Relaxed structures: I4/mmm In(110) on P6222 NbSi2(0001)

9 cells of In(110) on 5 of NbSi2(0001), with [001] along [11-20]; the film is strained by +1.4% and −1.6% in the plane and +0.4% along its normal. The learned potential PET-MAD placed the film on the substrate, for up to three pairs of terminations. DFT then relaxed up to 6 Å on each side of the interface, with the rest of the substrate held and the rest of the film rigid, and the same atoms of each slab alone.

The interface (In45Nb30Si60), relaxed in r2SCAN+rVV10:
135
Lattice="4.7846 0 0 -2.3923 20.7177 0 0 0 35.84" pbc="T T F"
Si -0.061 1.371 6.622
Si 2.447 2.779 6.62
Si 2.331 5.514 6.622
Si 0.054 6.922 6.62
Si -0.061 9.658 6.622
Si 2.446 11.066 6.62
Si 2.331 13.801 6.622
Si 0.054 15.209 6.62
Si -0.061 17.945 6.622
Si 2.446 19.353 6.62
Nb 2.393 0.003 6.682
Nb 0.001 4.147 6.682
Nb 2.393 8.29 6.682
Nb 0.001 12.434 6.682
Nb 2.393 16.578 6.682
Si 3.638 0.658 8.803
Nb 1.192 2.074 8.818
Si 3.531 3.492 8.8
Si 1.246 4.801 8.803
Nb 3.585 6.218 8.818
Si 1.138 7.636 8.8
Si 3.638 8.945 8.803
Nb 1.192 10.361 8.818
Si -1.254 11.779 8.8
Si 1.246 13.088 8.803
Nb -1.2 14.505 8.818
Si 1.138 15.923 8.8
Si -1.146 17.232 8.803
Nb 1.192 18.649 8.818
Si -1.254 20.066 8.8
Si 1.147 0.657 10.986
Nb 3.589 2.074 10.985
Si 1.248 3.491 10.989
Si 3.54 4.801 10.986
Nb 1.196 6.218 10.985
Si 3.64 7.635 10.989
Si 1.147 8.944 10.986
Nb -1.196 10.361 10.985
Si 1.248 11.778 10.989
Si -1.245 13.088 10.986
Nb 1.196 14.505 10.985
Si -1.144 15.922 10.989
Si 1.147 17.231 10.986
Nb -1.196 18.648 10.985
Si 1.248 20.065 10.989
Nb 2.386 -0.001 13.183
Si -0.01 1.313 13.179
Si 2.398 2.831 13.181
Nb 0.003 4.147 13.182
Si 2.394 5.46 13.18
Si 0.009 6.975 13.181
Nb 2.394 8.288 13.187
Si -0.006 9.6 13.176
Si 2.396 11.12 13.178
Nb 0.001 12.433 13.181
Si 2.391 13.746 13.178
Si 0.008 15.265 13.177
Nb 2.392 16.577 13.187
Si -0.008 17.891 13.183
Si 2.39 19.404 13.184
Si 3.642 0.669 15.381
Nb 1.19 2.071 15.359
Si 3.526 3.479 15.378
Si 1.274 4.806 15.384
Nb 3.607 6.209 15.361
Si 1.15 7.613 15.384
Si 3.642 8.963 15.381
Nb 1.187 10.362 15.351
Si -1.264 11.768 15.381
Si 1.268 13.096 15.38
Nb -1.184 14.502 15.354
Si 1.145 15.902 15.383
Si -1.145 17.247 15.383
Nb 1.178 18.655 15.366
Si -1.277 20.058 15.386
Nb 3.558 2.08 17.518
Nb 1.282 6.222 17.537
Nb 3.511 10.363 17.541
Nb 1.283 14.498 17.54
Nb -1.266 18.635 17.527
Si 1.266 0.62 17.592
Si 1.08 3.5 17.56
Si 3.664 4.789 17.611
Si 3.721 7.61 17.557
Si 1.101 8.97 17.57
Si 1.062 11.747 17.563
Si -1.045 13.114 17.559
Si -1.113 15.901 17.588
Si 1.076 17.241 17.554
Si 1.178 20.105 17.617
In 2.372 8.147 19.827
In 2.39 12.474 19.804
In 2.465 3.568 19.916
In 2.435 16.874 19.858
In -0.08 1.042 20.025
In -0.098 5.924 20.047
In 0.052 19.2 20.049
In 0.071 10.293 20.063
In -0.069 14.676 20.059
In 2.328 1.036 22.222
In 0.061 3.377 22.239
In 2.404 5.672 22.285
In 0.002 7.996 22.31
In 2.411 10.264 22.28
In 0.016 12.526 22.299
In 2.413 14.811 22.286
In 0.047 17.082 22.293
In 2.379 19.433 22.251
In 0.016 1.035 24.617
In 2.408 3.337 24.617
In 0.016 5.639 24.617
In 2.408 7.941 24.617
In 0.016 10.243 24.617
In 2.408 12.545 24.617
In 0.016 14.847 24.617
In 2.408 17.149 24.617
In 0.016 19.451 24.617
In 2.408 1.029 26.944
In 0.015 3.331 26.944
In 2.408 5.633 26.944
In 0.015 7.935 26.944
In 2.408 10.237 26.944
In 0.015 12.539 26.944
In 2.407 14.841 26.944
In 0.015 17.143 26.944
In 2.408 19.445 26.944
In 0.015 1.033 29.294
In 2.407 3.335 29.294
In 0.015 5.637 29.294
In 2.407 7.939 29.294
In 0.015 10.241 29.294
In 2.407 12.543 29.294
In 0.015 14.845 29.294
In 2.407 17.146 29.294
In 0.015 19.448 29.294

The strained slab of I4/mmm In(110) alone (In45), relaxed in r2SCAN+rVV10:
45
Lattice="4.7846 0 0 -2.3923 20.7177 0 0 0 22.4" pbc="T T F"
In -0.021 1.039 6.523
In 2.371 3.341 6.523
In -0.021 5.643 6.523
In 2.371 7.945 6.523
In -0.021 10.247 6.523
In 2.371 12.549 6.523
In -0.021 14.851 6.523
In 2.371 17.153 6.523
In -0.021 19.455 6.523
In 2.372 1.038 8.873
In -0.021 3.34 8.873
In 2.372 5.642 8.873
In -0.021 7.944 8.873
In 2.372 10.245 8.873
In -0.021 12.547 8.873
In 2.372 14.85 8.873
In -0.021 17.151 8.873
In 2.372 19.453 8.873
In -0.019 1.039 11.2
In 2.373 3.341 11.2
In -0.019 5.643 11.2
In 2.373 7.945 11.2
In -0.019 10.247 11.2
In 2.373 12.549 11.2
In -0.019 14.851 11.2
In 2.373 17.153 11.2
In -0.019 19.455 11.2
In 2.373 1.033 13.527
In -0.02 3.335 13.527
In 2.373 5.637 13.527
In -0.02 7.939 13.527
In 2.373 10.241 13.527
In -0.02 12.543 13.527
In 2.373 14.845 13.527
In -0.02 17.147 13.527
In 2.373 19.449 13.527
In -0.02 1.036 15.877
In 2.372 3.338 15.877
In -0.02 5.64 15.877
In 2.372 7.942 15.877
In -0.02 10.244 15.877
In 2.372 12.546 15.877
In -0.02 14.848 15.877
In 2.372 17.15 15.877
In -0.02 19.452 15.877
